Relaxed structures: R-3m PtCoO2(0001) on P6/mmm LaGa2(0001)

7 cells of PtCoO2(0001) on 3 of LaGa2(0001), with [5-4-10] along [1-100]; the film is strained by −0.4% and −0.4% in the plane and +0.4% along its normal. The learned potential PET-MAD placed the film on the substrate, for up to three pairs of terminations. DFT then relaxed up to 6 Å on each side of the interface, with the rest of the substrate held and the rest of the film rigid, and the same atoms of each slab alone.

The interface (14 Co, 18 Ga, 9 La, 28 O and 14 Pt atoms), relaxed in r2SCAN+rVV10:
83
Lattice="0 7.4186 0 -6.4247 -3.7093 0 0 0 35.84" pbc="T T F"
Ga -6.423 -1.245 6.675
Ga -6.422 1.227 6.676
Ga -2.139 1.227 6.676
Ga -4.281 2.464 6.675
Ga -4.281 4.937 6.676
Ga -2.139 6.173 6.675
La -4.277 -0.001 8.572
La -6.418 3.708 8.572
La -2.135 3.708 8.572
Ga -4.283 -2.473 10.741
Ga -2.142 -1.236 10.741
Ga -2.142 1.236 10.741
Ga -4.283 2.473 10.741
Ga 0 2.473 10.741
Ga 0 4.946 10.741
La -4.279 0.003 12.967
La -6.41 3.7 12.962
La -2.157 3.714 12.967
Ga -4.309 -2.445 15.219
Ga -2.139 -1.227 15.177
Ga -2.11 1.229 15.23
Ga -4.251 2.458 15.24
Ga -0.024 2.468 15.224
Ga -0.012 4.914 15.183
La -6.285 3.504 17.413
La -4.28 0.065 17.492
La -2.321 3.874 17.529
O -3.158 1.028 19.345
O -5.897 1.567 19.271
O -4.086 3.672 19.283
O -2.244 5.784 19.261
O -5.019 -1.109 19.372
O -0.421 0.524 19.436
O -1.286 3.112 19.394
Co -3.771 -2.163 20.337
Co -1.006 4.741 20.338
Co -1.95 -0.043 20.36
Co -4.695 0.501 20.373
Co -0.095 2.086 20.405
Co -2.854 2.605 20.362
Co -5.597 3.139 20.37
O -5.281 -2.694 21.336
O -3.476 -0.579 21.316
O -6.22 -0.015 21.331
O -1.645 1.545 21.341
O -4.379 2.085 21.321
O -2.539 4.206 21.306
O -0.71 6.319 21.314
Pt -5.298 -2.688 23.327
Pt -3.472 -0.571 23.321
Pt -6.224 -0.028 23.326
Pt -1.641 1.55 23.329
Pt -4.386 2.086 23.324
Pt -2.548 4.205 23.317
Pt -0.716 6.322 23.32
O -5.3 -2.687 25.313
O -3.464 -0.567 25.313
O -6.218 -0.037 25.313
O -1.629 1.552 25.313
O -4.382 2.082 25.313
O -2.547 4.202 25.313
O -0.711 6.322 25.313
Co -4.995 -1.097 26.28
Co -0.406 0.493 26.28
Co -3.159 1.022 26.28
Co -5.913 1.552 26.28
Co -1.324 3.142 26.28
Co -4.077 3.672 26.28
Co -2.241 5.792 26.28
O -3.77 -2.157 27.22
O -1.935 -0.037 27.22
O -4.688 0.493 27.22
O -0.099 2.083 27.22
O -2.853 2.613 27.22
O -5.606 3.142 27.22
O -1.017 4.732 27.22
Pt -3.768 -2.133 29.334
Pt -1.933 -0.013 29.334
Pt -4.686 0.516 29.334
Pt -0.097 2.106 29.334
Pt -2.851 2.636 29.334
Pt -5.604 3.166 29.334
Pt -1.015 4.756 29.334

The strained slab of R-3m PtCoO2(0001) alone (14 Co, 28 O and 14 Pt atoms), relaxed in r2SCAN+rVV10:
56
Lattice="0 7.4186 0 -6.4247 -3.7093 0 0 0 23.04" pbc="T T F"
O -4.991 -1.127 6.554
O -0.402 0.463 6.553
O -3.155 0.993 6.553
O -5.908 1.523 6.553
O -1.319 3.112 6.553
O -4.073 3.642 6.553
O -2.237 5.762 6.554
Co -1.932 -0.067 7.441
Co -4.685 0.463 7.441
Co -0.096 2.052 7.441
Co -2.849 2.582 7.441
Co -5.603 3.112 7.441
Co -1.014 4.702 7.441
Co -3.767 5.232 7.441
O -5.297 -2.717 8.45
O -3.462 -0.597 8.45
O -6.215 -0.067 8.45
O -1.626 1.523 8.45
O -4.379 2.052 8.45
O -2.544 4.172 8.45
O -0.708 6.292 8.45
Pt -5.298 -2.718 10.431
Pt -3.462 -0.598 10.431
Pt -6.216 -0.068 10.431
Pt -1.626 1.521 10.431
Pt -4.38 2.051 10.431
Pt -2.544 4.171 10.431
Pt -0.709 6.29 10.431
O -5.299 -2.719 12.436
O -3.464 -0.6 12.436
O -6.217 -0.07 12.436
O -1.628 1.52 12.436
O -4.381 2.05 12.436
O -2.546 4.169 12.436
O -0.71 6.289 12.436
Co -4.994 -1.13 13.403
Co -0.405 0.46 13.403
Co -3.158 0.99 13.403
Co -5.912 1.52 13.403
Co -1.323 3.11 13.403
Co -4.076 3.639 13.403
Co -2.241 5.759 13.403
O -1.934 -0.069 14.343
O -4.687 0.46 14.343
O -0.098 2.05 14.343
O -2.852 2.58 14.343
O -5.605 3.11 14.343
O -1.016 4.7 14.343
O -3.77 5.23 14.343
Pt -3.768 -2.166 16.457
Pt -1.932 -0.046 16.457
Pt -4.685 0.484 16.457
Pt -0.096 2.074 16.457
Pt -2.85 2.604 16.457
Pt -5.603 3.133 16.457
Pt -1.014 4.723 16.457

The interface (14 Co, 18 Ga, 9 La, 28 O and 14 Pt atoms), relaxed in r2SCAN+rVV10:
83
Lattice="0 7.4186 0 -6.4247 -3.7093 0 0 0 35.84" pbc="T T F"
La -6.424 -3.709 6.521
La -4.282 0.001 6.521
La -2.141 3.71 6.521
Ga -6.422 1.233 8.428
Ga -2.139 1.233 8.428
Ga -4.281 4.942 8.428
Ga -6.421 -1.241 8.455
Ga -4.28 2.468 8.455
Ga -2.138 6.178 8.455
La -4.275 0 10.768
La -6.417 3.709 10.768
La -2.134 3.709 10.768
Ga -4.283 -2.473 12.915
Ga -2.142 -1.236 12.915
Ga -2.142 1.236 12.915
Ga -4.283 2.473 12.915
Ga 0 2.473 12.915
Ga 0 4.946 12.915
La -4.223 0.027 15.2
La -6.423 3.646 15.2
La -2.189 3.741 15.204
Ga -6.424 -1.237 16.852
Ga -4.44 -2.499 17.334
Ga -6.316 1.116 17.32
Ga -2.082 1.375 17.323
Ga -4.276 2.47 17.298
Ga -2.136 6.176 17.515
Pt -6.407 -1.242 19.307
Pt -4.628 0.897 19.326
Pt -2.723 2.94 19.322
Pt -5.449 3.563 19.328
Pt -3.64 -1.751 19.467
Pt -1.813 0.322 19.464
Pt -0.927 5.121 19.463
O -6.409 -1.242 21.527
O -4.569 0.86 21.513
O -2.727 3.01 21.512
O -5.508 3.53 21.514
O -3.657 -1.767 21.565
O -1.815 0.346 21.564
O -0.906 5.113 21.564
Co -5.194 -2.304 22.495
Co -3.353 -0.179 22.508
Co -6.098 0.34 22.495
Co -1.511 1.945 22.494
Co -4.268 2.467 22.471
Co -2.434 4.582 22.507
Co -0.592 6.707 22.508
O -4.882 -0.716 23.473
O -0.293 0.881 23.473
O -3.048 1.418 23.467
O -5.785 1.935 23.467
O -1.204 3.526 23.473
O -3.969 4.047 23.467
O -2.126 6.176 23.483
Pt -4.877 -0.711 25.476
Pt -0.288 0.879 25.476
Pt -3.042 1.409 25.476
Pt -5.795 1.938 25.476
Pt -1.206 3.528 25.476
Pt -3.96 4.058 25.476
Pt -2.124 6.178 25.476
O -4.874 -0.707 27.445
O -0.284 0.882 27.445
O -3.038 1.412 27.445
O -5.791 1.942 27.445
O -1.202 3.532 27.445
O -3.956 4.062 27.445
O -2.12 6.181 27.445
Co -3.651 -1.767 28.448
Co -6.404 -1.238 28.448
Co -1.815 0.352 28.448
Co -4.569 0.882 28.448
Co -2.733 3.002 28.448
Co -5.486 3.532 28.448
Co -0.897 5.121 28.448
O -5.18 -2.297 29.323
O -3.345 -0.178 29.323
O -6.098 0.352 29.323
O -1.509 1.942 29.323
O -4.263 2.472 29.323
O -2.427 4.591 29.323
O -0.591 6.711 29.323

The strained slab of R-3m PtCoO2(0001) alone (14 Co, 28 O and 14 Pt atoms), relaxed in r2SCAN+rVV10:
56
Lattice="0 7.4186 0 -6.4247 -3.7093 0 0 0 23.04" pbc="T T F"
Pt -3.663 -1.782 6.601
Pt -6.416 -1.252 6.6
Pt -1.827 0.338 6.601
Pt -4.58 0.867 6.601
Pt -2.745 2.987 6.601
Pt -5.498 3.517 6.6
Pt -0.909 5.107 6.6
O -3.658 -1.784 8.658
O -6.411 -1.254 8.658
O -1.822 0.336 8.658
O -4.575 0.866 8.658
O -2.74 2.986 8.658
O -5.493 3.515 8.658
O -0.904 5.105 8.658
Co -5.188 -2.314 9.625
Co -3.352 -0.194 9.625
Co -6.105 0.336 9.625
Co -1.516 1.926 9.625
Co -4.269 2.455 9.626
Co -2.434 4.575 9.625
Co -0.598 6.695 9.625
O -4.881 -0.724 10.604
O -0.293 0.866 10.604
O -3.045 1.395 10.604
O -5.799 1.925 10.604
O -1.21 3.515 10.604
O -3.963 4.045 10.604
O -2.128 6.165 10.604
Pt -4.879 -0.72 12.609
Pt -0.289 0.87 12.609
Pt -3.043 1.4 12.609
Pt -5.796 1.93 12.609
Pt -1.207 3.52 12.609
Pt -3.961 4.05 12.609
Pt -2.125 6.169 12.609
O -4.875 -0.716 14.578
O -0.286 0.874 14.578
O -3.039 1.404 14.578
O -5.793 1.934 14.578
O -1.204 3.523 14.578
O -3.957 4.053 14.578
O -2.121 6.173 14.578
Co -3.652 -1.776 15.581
Co -6.406 -1.246 15.581
Co -1.816 0.344 15.581
Co -4.57 0.874 15.581
Co -2.734 2.993 15.581
Co -5.488 3.523 15.581
Co -0.899 5.113 15.581
O -5.181 -2.306 16.457
O -3.346 -0.186 16.457
O -6.099 0.344 16.457
O -1.51 1.933 16.457
O -4.264 2.463 16.457
O -2.428 4.583 16.457
O -0.592 6.703 16.457

The interface (14 Co, 18 Ga, 9 La, 28 O and 14 Pt atoms), relaxed in r2SCAN+rVV10:
83
Lattice="0 7.4186 0 -6.4247 -3.7093 0 0 0 38.4" pbc="T T F"
Ga -6.423 -1.245 7.619
Ga -6.422 1.227 7.62
Ga -2.139 1.227 7.62
Ga -4.281 2.464 7.619
Ga -4.281 4.937 7.62
Ga -2.139 6.173 7.619
La -4.277 -0.001 9.516
La -6.418 3.708 9.516
La -2.135 3.708 9.516
Ga -4.283 -2.473 11.685
Ga -2.142 -1.236 11.685
Ga -2.142 1.236 11.685
Ga -4.283 2.473 11.685
Ga 0 2.473 11.685
Ga 0 4.946 11.685
La -4.274 -0.015 13.908
La -6.418 3.701 13.921
La -2.136 3.701 13.923
Ga -2.127 6.159 16.045
Ga -6.422 -1.257 16.051
Ga -6.406 1.214 16.091
Ga -2.137 1.211 16.094
Ga -4.272 2.44 16.087
Ga -4.276 4.912 16.062
La -4.25 -0.149 18.458
La -0.003 0.003 18.517
La -2.114 3.712 18.521
Pt -6.207 -1.845 20.729
Pt -3.487 5.005 20.73
Pt -1.66 -0.36 20.758
Pt -2.489 2.259 20.813
Pt -5.181 2.859 20.81
Pt -0.623 4.516 20.763
Pt -4.372 0.27 20.972
O -6.166 -1.928 23.087
O -1.575 -0.338 23.095
O -2.494 2.317 23.103
O -5.254 2.847 23.099
O -0.663 4.431 23.096
O -3.41 4.965 23.091
O -4.328 0.183 23.154
Co -1.267 1.248 24.042
Co -2.187 3.904 24.04
Co -4.947 4.434 24.039
Co -0.353 6.026 24.044
Co -3.103 -0.875 24.057
Co -5.868 -0.343 24.055
Co -4.021 1.789 24.06
O -4.637 -1.403 25.034
O -0.046 0.193 25.03
O -2.795 0.723 25.035
O -5.558 1.254 25.034
O -0.972 2.84 25.029
O -3.718 3.379 25.029
O -1.878 5.487 25.029
Pt -4.634 -1.396 27.032
Pt -0.045 0.194 27.032
Pt -2.799 0.724 27.032
Pt -5.552 1.254 27.032
Pt -0.963 2.843 27.032
Pt -3.717 3.373 27.032
Pt -1.881 5.493 27.032
O -4.631 -1.392 29
O -0.041 0.198 29
O -2.795 0.728 29
O -5.548 1.257 29
O -0.959 2.847 29
O -3.713 3.377 29
O -1.877 5.497 29
Co -6.161 -1.922 30.004
Co -1.572 -0.333 30.004
Co -4.326 0.197 30.004
Co -2.49 2.317 30.004
Co -5.244 2.847 30.004
Co -0.654 4.436 30.004
Co -3.408 4.966 30.004
O -3.102 -0.863 30.879
O -5.855 -0.333 30.879
O -1.266 1.257 30.879
O -4.019 1.787 30.879
O -2.184 3.907 30.879
O -4.937 4.436 30.879
O -0.348 6.026 30.879
